Relaxed surfaces of LaAgOSe (P4/nmm)

Miller indices refer to the conventional cell with roughly a = 4.1 Å, c = 9.2 Å. A slab's termination, or an adsorbate's site, needn't be the most stable one. Unless it was free, the lattice is the bulk crystal's, which may come from another functional.

A (102) slab (8 Ag, 8 La, 8 O and 8 Se atoms), relaxed in r2SCAN:
32
Lattice="4.1287 0 0 0 12.527 0 0 0 26.5067" pbc="T T F"
O 1.032 1.472 7.958
Se 1.032 4.969 8.049
Ag 1.032 7.691 8.253
La 3.097 2.389 8.648
La 1.032 11.804 8.74
Se 3.097 9.27 8.85
Ag 3.097 6.137 9.306
O 3.097 0.169 9.452
Ag 1.032 4.971 10.829
O 1.032 11.35 11.015
Se 1.032 2.275 11.287
La 1.032 9.049 11.666
La 3.097 12.236 11.848
Se 3.097 6.458 12.079
Ag 3.097 3.726 12.471
O 3.097 9.95 12.494
Ag 1.032 2.278 14.036
O 1.032 8.581 14.013
Se 1.032 12.072 14.428
La 1.032 6.295 14.658
La 3.097 9.481 14.841
Se 3.097 3.728 15.22
O 3.097 7.181 15.492
Ag 3.097 1.032 15.678
O 1.032 5.834 17.055
Ag 1.032 12.393 17.201
Se 1.032 9.261 17.657
La 3.097 6.726 17.766
La 1.032 3.614 17.858
Ag 3.097 10.839 18.253
Se 3.097 1.034 18.458
O 3.097 4.531 18.549

A (103) slab (10 Ag, 10 La, 10 O and 10 Se atoms), relaxed in r2SCAN:
40
Lattice="4.1287 0 0 0 15.5614 0 0 0 26.8871" pbc="T T F"
O 1.032 0.312 7.908
Se 3.097 11.196 7.937
Ag 3.097 8.758 8.285
La 1.032 13.559 8.297
Se 1.032 3.688 8.641
La 3.097 1.069 8.745
O 3.097 14.334 9.178
Ag 1.032 6.266 9.277
Ag 3.097 4.531 10.143
Se 3.097 7.526 10.464
O 1.032 12.743 10.491
La 1.032 10.393 10.615
Se 1.032 0.477 11.36
La 3.097 13.448 11.436
Ag 1.032 3.177 11.454
O 3.097 11.049 11.618
Ag 3.097 1.624 12.83
O 1.032 9.376 12.818
Se 3.097 4.383 12.939
La 1.032 7.005 13.1
La 3.097 10.103 13.787
Se 1.032 12.725 13.948
O 3.097 7.732 14.069
Ag 1.032 15.484 14.057
O 1.032 6.059 15.269
Ag 3.097 13.931 15.433
Se 3.097 1.07 15.527
La 1.032 3.66 15.451
La 3.097 6.715 16.272
O 3.097 4.365 16.396
Se 1.032 9.582 16.423
Ag 1.032 12.577 16.744
Ag 3.097 10.842 17.611
O 1.032 2.774 17.709
La 1.032 0.477 18.142
Se 3.097 13.419 18.246
La 3.097 3.549 18.59
Ag 1.032 8.35 18.603
O 3.097 1.235 18.979
Se 1.032 5.912 18.95

A (001) slab (8 Ag, 8 La, 8 O and 8 Se atoms), relaxed in r2SCAN with the first 16 atoms held:
32
Lattice="5.8389 0 0 0 5.8389 0 0 0 34.4805" pbc="T T F"
Se 4.379 0 13.541
Se 1.46 2.919 13.541
Ag 0 1.46 15.39
Ag 2.919 1.46 15.39
Ag 0 4.379 15.39
Ag 2.919 4.379 15.39
Se 1.46 0 17.24
Se 4.379 2.919 17.24
La 4.379 0 18.893
La 1.46 2.919 18.893
O 0 1.46 20.101
O 2.919 1.46 20.101
O 0 4.379 20.101
O 2.919 4.379 20.101
La 1.46 0 21.308
La 4.379 2.919 21.308
Se 1.46 0 8.051
La 4.379 0 9.503
La 1.46 2.919 9.503
O 2.965 1.505 10.691
O 5.793 1.505 10.691
O 2.965 4.333 10.691
O 5.793 4.333 10.691
La 1.46 0 11.79
La 4.379 2.919 11.982
Se 4.379 0 22.972
Se 1.46 2.919 22.972
Ag 2.953 1.493 24.816
Ag 5.806 1.493 24.816
Ag 2.953 4.346 24.816
Ag 5.806 4.346 24.816
Se 4.379 2.919 26.544

A (101) slab (6 Ag, 6 La, 6 O and 6 Se atoms), relaxed in r2SCAN:
24
Lattice="4.1287 0 0 0 10.2853 0 0 0 26.0633" pbc="T T F"
La 1.032 2.719 8.059
O 3.097 3.654 8.32
Ag 1.032 9.031 8.722
Se 3.097 0.395 8.81
Se 1.032 6.458 9.399
O 1.032 3.072 10.242
Ag 3.097 7.958 10.285
La 3.097 4.246 10.656
La 1.032 1.107 11.646
O 3.097 2.24 12.081
Ag 1.032 7.294 12.078
Se 3.097 9.108 12.802
Se 1.032 4.833 13.261
O 1.032 1.416 13.983
Ag 3.097 6.648 13.985
La 3.097 2.549 14.417
La 1.032 9.695 15.408
O 3.097 0.584 15.822
Ag 1.032 5.984 15.779
Se 3.097 7.483 16.664
Se 1.032 3.261 17.253
Ag 3.097 4.91 17.341
O 1.032 0.002 17.743
La 3.097 0.937 18.005
